Relaxed point defects in Ra3Ge4Se (I4/mcm)

Each is one defect in a periodic cell, named by the atoms that it adds and removes. Nearby atoms may have rearranged, and its site needn't be the most stable one. Unless it was free, the lattice is the bulk crystal's, which may come from another functional.

One Se vacancy (Ge32Ra24Se7, net moment 0.5 μB), relaxed in r2SCAN:
63
Lattice="-9.0863 -9.0863 0 0 -18.1726 0 -9.0863 -9.0863 13.1775" pbc="T T T"
Ra -7.479 -21.106 0
Ra -2.945 -19.812 0
Ra -6.153 -16.566 0
Ra -1.64 -15.228 0
Se -4.543 -13.629 0
Ra -7.446 -12.031 0
Ra -2.933 -10.693 0
Se 0 -9.086 0
Ra -6.141 -7.446 0
Ra -1.607 -6.153 0
Se -4.543 -4.543 0
Ge -8.184 -23.677 2.411
Ge -10.019 -21.804 2.423
Ge -5.454 -19.105 2.423
Ge -3.582 -17.27 2.411
Ge -8.154 -14.541 2.423
Ge -9.989 -12.668 2.411
Ge -5.505 -9.989 2.411
Ge -3.632 -8.154 2.423
Ra -9.086 -18.173 3.289
Ra -4.543 -13.629 3.298
Ra -9.086 -9.086 3.306
Ra -4.543 -4.543 3.298
Ge -8.158 -21.817 4.139
Ge -5.442 -17.245 4.139
Ge -10.014 -14.528 4.139
Ge -3.644 -10.014 4.139
Ge -10.02 -23.653 4.15
Ge -3.606 -19.107 4.15
Ge -8.152 -12.692 4.15
Ge -5.481 -8.152 4.15
Ra -12.02 -25.643 6.589
Ra -7.471 -24.325 6.589
Ra -10.695 -21.108 6.589
Ra -6.151 -19.781 6.589
Se -9.086 -18.173 6.589
Ra -12.021 -16.564 6.589
Ra -7.478 -15.238 6.589
Se -4.543 -13.629 6.589
Ra -10.702 -12.02 6.589
Ra -6.153 -10.702 6.589
Se -9.086 -9.086 6.589
Se -4.543 -4.543 6.589
Ge -12.692 -28.193 9.027
Ge -14.528 -26.331 9.038
Ge -10.02 -23.653 9.027
Ge -8.158 -21.817 9.038
Ge -12.731 -19.101 9.038
Ge -14.567 -17.239 9.027
Ge -10.014 -14.528 9.038
Ge -8.152 -12.692 9.027
Ra -13.629 -22.716 9.879
Ra -9.086 -18.173 9.888
Ra -13.629 -13.629 9.879
Ra -9.086 -9.086 9.871
Ge -14.541 -28.191 10.755
Ge -12.668 -26.356 10.767
Ge -8.184 -23.677 10.767
Ge -10.019 -21.804 10.755
Ge -14.591 -19.075 10.767
Ge -12.718 -17.24 10.755
Ge -8.154 -14.541 10.755
Ge -9.989 -12.668 10.767
